Relaxed structures from a DFT study of HI adsorbed on Si-terminated CoSi2(111)

They can include metastable forms and reference structures, such as a clean host or a free molecule. Learned potentials proposed many of the starting structures, and made any amorphous part.

A slab (Co36HISi72), relaxed in rev-vdW-DF2 with the first 54 atoms held:
110
Lattice="11.3475 0 0 -5.6737 9.8272 0 0 0 30" pbc="T T F"
Si 0 2.184 6
Si 3.783 2.184 6
Si 7.565 2.184 6
Si -1.891 5.46 6
Si 1.891 5.46 6
Si 5.674 5.46 6
Si -3.782 8.735 6
Si 0 8.735 6
Si 3.783 8.735 6
Co 1.891 1.092 6.772
Co 5.674 1.092 6.772
Co 9.456 1.092 6.772
Co 0 4.368 6.772
Co 3.783 4.368 6.772
Co 7.565 4.368 6.772
Co -1.891 7.643 6.772
Co 1.891 7.643 6.772
Co 5.674 7.643 6.772
Si 0 0 7.544
Si 3.783 0 7.544
Si 7.565 0 7.544
Si -1.891 3.276 7.544
Si 1.891 3.276 7.544
Si 5.674 3.276 7.544
Si -3.783 6.552 7.544
Si 0 6.552 7.544
Si 3.783 6.552 7.544
Si 1.891 1.092 9.088
Si 5.674 1.092 9.088
Si 9.456 1.092 9.088
Si 0 4.368 9.088
Si 3.783 4.368 9.088
Si 7.565 4.368 9.088
Si -1.891 7.643 9.088
Si 1.891 7.643 9.088
Si 5.674 7.643 9.088
Co 0 0 9.861
Co 3.783 0 9.861
Co 7.565 0 9.861
Co -1.891 3.276 9.861
Co 1.891 3.276 9.861
Co 5.674 3.276 9.861
Co -3.783 6.552 9.861
Co 0 6.552 9.861
Co 3.783 6.552 9.861
Si 0 2.184 10.633
Si 3.783 2.184 10.633
Si 7.565 2.184 10.633
Si -1.891 5.46 10.633
Si 1.891 5.46 10.633
Si 5.674 5.46 10.633
Si -3.782 8.735 10.633
Si 0 8.735 10.633
Si 3.783 8.735 10.633
Si -1.865 3.27 12.195
Si 1.915 3.258 12.185
Si 5.703 3.258 12.183
Si -3.755 6.534 12.191
Si 0.02 6.533 12.195
Si 3.815 6.536 12.19
Si -5.639 9.806 12.19
Si -1.866 9.804 12.191
Si 1.911 9.814 12.196
Co 0.023 2.167 12.93
Co 3.806 2.167 12.918
Co 7.59 2.177 12.941
Co 1.918 5.444 12.926
Co 5.704 5.437 12.935
Co 3.808 8.724 12.933
Co -1.875 5.454 12.966
Co -3.749 8.711 12.955
Co 0.016 8.715 12.951
Si 1.912 1.078 13.702
Si 5.691 1.081 13.712
Si 9.476 1.082 13.712
Si 0.019 4.356 13.71
Si 3.801 4.351 13.7
Si 7.586 4.359 13.746
Si 1.912 7.628 13.71
Si 5.696 7.626 13.707
Si -1.868 7.631 13.766
Si 0.026 2.174 15.238
Si 3.777 2.179 15.206
Si 7.581 2.183 15.246
Si 1.932 5.437 15.228
Si 5.659 5.43 15.228
Si 3.809 8.725 15.245
Si -1.893 5.451 15.285
Si -3.759 8.723 15.266
Si 0.02 8.731 15.266
Co 1.899 1.079 16.01
Co 5.698 1.1 16.021
Co 9.468 1.088 16.023
Co 3.803 4.344 16.017
Co 0.017 4.361 16.013
Co 1.919 7.638 16.018
Co 5.688 7.619 16.012
Co 7.569 4.363 16.114
Co -1.849 7.65 16.114
Si 3.801 0.082 16.656
Si 5.637 3.242 16.712
Si -1.841 3.252 16.676
Si 1.899 3.268 16.706
Si 0.095 6.508 16.657
Si 3.79 6.535 16.696
Si 7.526 6.546 16.671
Si -5.668 9.819 16.695
Si 1.907 9.823 16.681
H 6.961 4.021 17.551
I -2.293 7.364 18.752

A slab (Co36HISi72), relaxed in rev-vdW-DF2 with the first 54 atoms held:
110
Lattice="11.3475 0 0 -5.6737 9.8272 0 0 0 30" pbc="T T F"
Si 0 2.184 6
Si 3.783 2.184 6
Si 7.565 2.184 6
Si -1.891 5.46 6
Si 1.891 5.46 6
Si 5.674 5.46 6
Si -3.782 8.735 6
Si 0 8.735 6
Si 3.783 8.735 6
Co 1.891 1.092 6.772
Co 5.674 1.092 6.772
Co 9.456 1.092 6.772
Co 0 4.368 6.772
Co 3.783 4.368 6.772
Co 7.565 4.368 6.772
Co -1.891 7.643 6.772
Co 1.891 7.643 6.772
Co 5.674 7.643 6.772
Si 0 0 7.544
Si 3.783 0 7.544
Si 7.565 0 7.544
Si -1.891 3.276 7.544
Si 1.891 3.276 7.544
Si 5.674 3.276 7.544
Si -3.783 6.552 7.544
Si 0 6.552 7.544
Si 3.783 6.552 7.544
Si 1.891 1.092 9.088
Si 5.674 1.092 9.088
Si 9.456 1.092 9.088
Si 0 4.368 9.088
Si 3.783 4.368 9.088
Si 7.565 4.368 9.088
Si -1.891 7.643 9.088
Si 1.891 7.643 9.088
Si 5.674 7.643 9.088
Co 0 0 9.861
Co 3.783 0 9.861
Co 7.565 0 9.861
Co -1.891 3.276 9.861
Co 1.891 3.276 9.861
Co 5.674 3.276 9.861
Co -3.783 6.552 9.861
Co 0 6.552 9.861
Co 3.783 6.552 9.861
Si 0 2.184 10.633
Si 3.783 2.184 10.633
Si 7.565 2.184 10.633
Si -1.891 5.46 10.633
Si 1.891 5.46 10.633
Si 5.674 5.46 10.633
Si -3.782 8.735 10.633
Si 0 8.735 10.633
Si 3.783 8.735 10.633
Si -1.855 3.254 12.194
Si 1.928 3.255 12.193
Si 5.71 3.255 12.194
Si -3.747 6.531 12.193
Si 0.037 6.531 12.193
Si 3.82 6.531 12.194
Si -5.637 9.805 12.194
Si -1.855 9.806 12.194
Si 1.928 9.806 12.194
Co 0.033 2.163 12.936
Co 3.816 2.164 12.937
Co 7.598 2.164 12.937
Co -1.859 5.441 12.937
Co 1.926 5.441 12.936
Co 5.707 5.441 12.938
Co -3.749 8.716 12.938
Co 0.034 8.716 12.937
Co 3.816 8.716 12.939
Si 1.92 1.075 13.713
Si 5.702 1.076 13.713
Si 9.484 1.076 13.714
Si 0.028 4.351 13.706
Si 3.811 4.351 13.713
Si 7.593 4.351 13.714
Si -1.863 7.627 13.714
Si 1.919 7.627 13.714
Si 5.702 7.627 13.716
Si 0.03 2.165 15.256
Si 3.814 2.166 15.255
Si 7.594 2.166 15.255
Si -1.862 5.443 15.255
Si 1.923 5.443 15.255
Si 5.704 5.443 15.257
Si -3.753 8.717 15.257
Si 0.03 8.719 15.255
Si 3.813 8.718 15.258
Co 1.92 1.075 16.016
Co 5.702 1.075 16.016
Co 9.484 1.075 16.017
Co 0.028 4.351 16.003
Co 3.811 4.351 16.016
Co 7.593 4.351 16.016
Co -1.862 7.627 16.017
Co 1.92 7.627 16.017
Co 5.702 7.627 16.02
Si -1.868 3.262 16.691
Si 1.915 3.262 16.691
Si 5.697 3.262 16.698
Si -3.758 6.537 16.701
Si 0.023 6.538 16.692
Si 3.804 6.537 16.7
Si -5.65 9.816 16.7
Si -1.868 9.814 16.698
Si 1.914 9.814 16.698
I 0.049 4.323 19.71
H 0.07 4.298 21.36

A slab (Co36HISi72), relaxed in rev-vdW-DF2 with the first 54 atoms held:
110
Lattice="11.3475 0 0 -5.6737 9.8272 0 0 0 30" pbc="T T F"
Si 0 2.184 6
Si 3.783 2.184 6
Si 7.565 2.184 6
Si -1.891 5.46 6
Si 1.891 5.46 6
Si 5.674 5.46 6
Si -3.782 8.735 6
Si 0 8.735 6
Si 3.783 8.735 6
Co 1.891 1.092 6.772
Co 5.674 1.092 6.772
Co 9.456 1.092 6.772
Co 0 4.368 6.772
Co 3.783 4.368 6.772
Co 7.565 4.368 6.772
Co -1.891 7.643 6.772
Co 1.891 7.643 6.772
Co 5.674 7.643 6.772
Si 0 0 7.544
Si 3.783 0 7.544
Si 7.565 0 7.544
Si -1.891 3.276 7.544
Si 1.891 3.276 7.544
Si 5.674 3.276 7.544
Si -3.783 6.552 7.544
Si 0 6.552 7.544
Si 3.783 6.552 7.544
Si 1.891 1.092 9.088
Si 5.674 1.092 9.088
Si 9.456 1.092 9.088
Si 0 4.368 9.088
Si 3.783 4.368 9.088
Si 7.565 4.368 9.088
Si -1.891 7.643 9.088
Si 1.891 7.643 9.088
Si 5.674 7.643 9.088
Co 0 0 9.861
Co 3.783 0 9.861
Co 7.565 0 9.861
Co -1.891 3.276 9.861
Co 1.891 3.276 9.861
Co 5.674 3.276 9.861
Co -3.783 6.552 9.861
Co 0 6.552 9.861
Co 3.783 6.552 9.861
Si 0 2.184 10.633
Si 3.783 2.184 10.633
Si 7.565 2.184 10.633
Si -1.891 5.46 10.633
Si 1.891 5.46 10.633
Si 5.674 5.46 10.633
Si -3.782 8.735 10.633
Si 0 8.735 10.633
Si 3.783 8.735 10.633
Si -1.856 3.255 12.194
Si 1.927 3.255 12.193
Si 5.709 3.255 12.193
Si -3.747 6.531 12.193
Si 0.035 6.531 12.193
Si 3.818 6.531 12.193
Si -5.638 9.807 12.194
Si -1.856 9.807 12.193
Si 1.926 9.807 12.194
Co 0.032 2.165 12.937
Co 3.815 2.166 12.937
Co 7.597 2.165 12.938
Co -1.859 5.441 12.938
Co 1.924 5.441 12.937
Co 5.706 5.441 12.937
Co -3.75 8.717 12.938
Co 0.032 8.717 12.938
Co 3.815 8.717 12.937
Si 1.918 1.077 13.713
Si 5.7 1.077 13.713
Si 9.483 1.076 13.714
Si 0.027 4.352 13.713
Si 3.809 4.352 13.712
Si 7.591 4.352 13.713
Si -1.864 7.628 13.713
Si 1.918 7.628 13.713
Si 5.7 7.628 13.712
Si 0.027 2.167 15.256
Si 3.81 2.171 15.254
Si 7.593 2.167 15.256
Si -1.863 5.443 15.257
Si 1.922 5.442 15.254
Si 5.699 5.442 15.254
Si -3.754 8.719 15.257
Si 0.028 8.719 15.257
Si 3.81 8.72 15.256
Co 1.917 1.077 16.015
Co 5.701 1.077 16.015
Co 9.482 1.077 16.017
Co 0.026 4.352 16.015
Co 3.809 4.353 16.016
Co 7.591 4.352 16.015
Co -1.865 7.628 16.019
Co 1.918 7.629 16.015
Co 5.699 7.629 16.015
Si -1.87 3.264 16.699
Si 1.913 3.264 16.698
Si 5.694 3.264 16.699
Si -3.769 6.535 16.686
Si 0.029 6.535 16.686
Si 3.803 6.539 16.698
Si -5.653 9.815 16.7
Si -1.87 9.824 16.687
Si 1.912 9.815 16.699
H -1.866 7.613 18.56
I -1.868 7.585 20.228

A slab (Co36HISi72), relaxed in rev-vdW-DF2 with the first 54 atoms held:
110
Lattice="11.3475 0 0 -5.6737 9.8272 0 0 0 30" pbc="T T F"
Si 0 2.184 6
Si 3.783 2.184 6
Si 7.565 2.184 6
Si -1.891 5.46 6
Si 1.891 5.46 6
Si 5.674 5.46 6
Si -3.782 8.735 6
Si 0 8.735 6
Si 3.783 8.735 6
Co 1.891 1.092 6.772
Co 5.674 1.092 6.772
Co 9.456 1.092 6.772
Co 0 4.368 6.772
Co 3.783 4.368 6.772
Co 7.565 4.368 6.772
Co -1.891 7.643 6.772
Co 1.891 7.643 6.772
Co 5.674 7.643 6.772
Si 0 0 7.544
Si 3.783 0 7.544
Si 7.565 0 7.544
Si -1.891 3.276 7.544
Si 1.891 3.276 7.544
Si 5.674 3.276 7.544
Si -3.783 6.552 7.544
Si 0 6.552 7.544
Si 3.783 6.552 7.544
Si 1.891 1.092 9.088
Si 5.674 1.092 9.088
Si 9.456 1.092 9.088
Si 0 4.368 9.088
Si 3.783 4.368 9.088
Si 7.565 4.368 9.088
Si -1.891 7.643 9.088
Si 1.891 7.643 9.088
Si 5.674 7.643 9.088
Co 0 0 9.861
Co 3.783 0 9.861
Co 7.565 0 9.861
Co -1.891 3.276 9.861
Co 1.891 3.276 9.861
Co 5.674 3.276 9.861
Co -3.783 6.552 9.861
Co 0 6.552 9.861
Co 3.783 6.552 9.861
Si 0 2.184 10.633
Si 3.783 2.184 10.633
Si 7.565 2.184 10.633
Si -1.891 5.46 10.633
Si 1.891 5.46 10.633
Si 5.674 5.46 10.633
Si -3.782 8.735 10.633
Si 0 8.735 10.633
Si 3.783 8.735 10.633
Si -1.855 3.255 12.193
Si 1.927 3.255 12.193
Si 5.71 3.255 12.193
Si -3.746 6.531 12.194
Si 0.036 6.531 12.193
Si 3.818 6.531 12.193
Si -5.638 9.806 12.193
Si -1.855 9.806 12.193
Si 1.928 9.806 12.193
Co 0.033 2.165 12.938
Co 3.816 2.165 12.937
Co 7.598 2.164 12.937
Co -1.858 5.441 12.938
Co 1.924 5.441 12.938
Co 5.707 5.441 12.937
Co -3.75 8.716 12.937
Co 0.033 8.717 12.937
Co 3.816 8.716 12.938
Si 1.919 1.076 13.713
Si 5.701 1.076 13.712
Si 9.483 1.076 13.713
Si 0.028 4.352 13.712
Si 3.81 4.351 13.713
Si 7.592 4.351 13.712
Si -1.863 7.628 13.712
Si 1.919 7.628 13.713
Si 5.701 7.627 13.714
Si 0.029 2.167 15.257
Si 3.814 2.166 15.254
Si 7.591 2.165 15.254
Si -1.862 5.443 15.257
Si 1.92 5.443 15.257
Si 5.703 5.444 15.256
Si -3.754 8.718 15.256
Si 0.029 8.722 15.254
Si 3.812 8.718 15.256
Co 1.919 1.075 16.015
Co 5.701 1.076 16.016
Co 9.484 1.075 16.015
Co 0.028 4.352 16.019
Co 3.811 4.352 16.015
Co 7.592 4.352 16.015
Co -1.864 7.628 16.015
Co 1.919 7.628 16.015
Co 5.701 7.628 16.017
Si -1.877 3.259 16.686
Si 1.921 3.259 16.687
Si 5.696 3.262 16.698
Si -3.76 6.539 16.7
Si 0.022 6.547 16.686
Si 3.805 6.539 16.699
Si -5.652 9.814 16.699
Si -1.869 9.815 16.699
Si 1.912 9.815 16.699
H 0.008 4.36 18.56
I -0.021 4.388 20.228
